Relaxed point defects in GdNiAl4Ge2 (R-3m)

Each is one defect in a periodic cell, named by the atoms that it adds and removes. Nearby atoms may have rearranged, and its site needn't be the most stable one. Unless it was free, the lattice is the bulk crystal's, which may come from another functional.

One interstitial H atom (Al8Gd2Ge4HNi2), relaxed in r2SCAN with the lattice free:
17
Lattice="4.1203 0 0 6.1804 3.5383 -0.0308 16.4811 9.2595 20.4773" pbc="T T T"
Ge 2.16 1.143 1.692
Al 4.22 2.324 2.684
Al 8.34 4.695 4.372
Ni 4.22 2.341 5.055
Al 6.28 3.527 5.706
Al 14.52 5.898 7.396
Ge 16.581 7.08 8.386
Gd 12.46 4.737 10.149
Ge 14.52 5.939 11.954
Al 16.581 7.111 12.84
H 18.641 9.218 14.324
Al 16.581 9.235 14.621
Ni 18.641 10.404 15.242
Al 14.52 8.005 16.03
Al 18.641 10.381 17.654
Ge 20.701 11.558 18.615
Gd 22.761 12.75 20.407
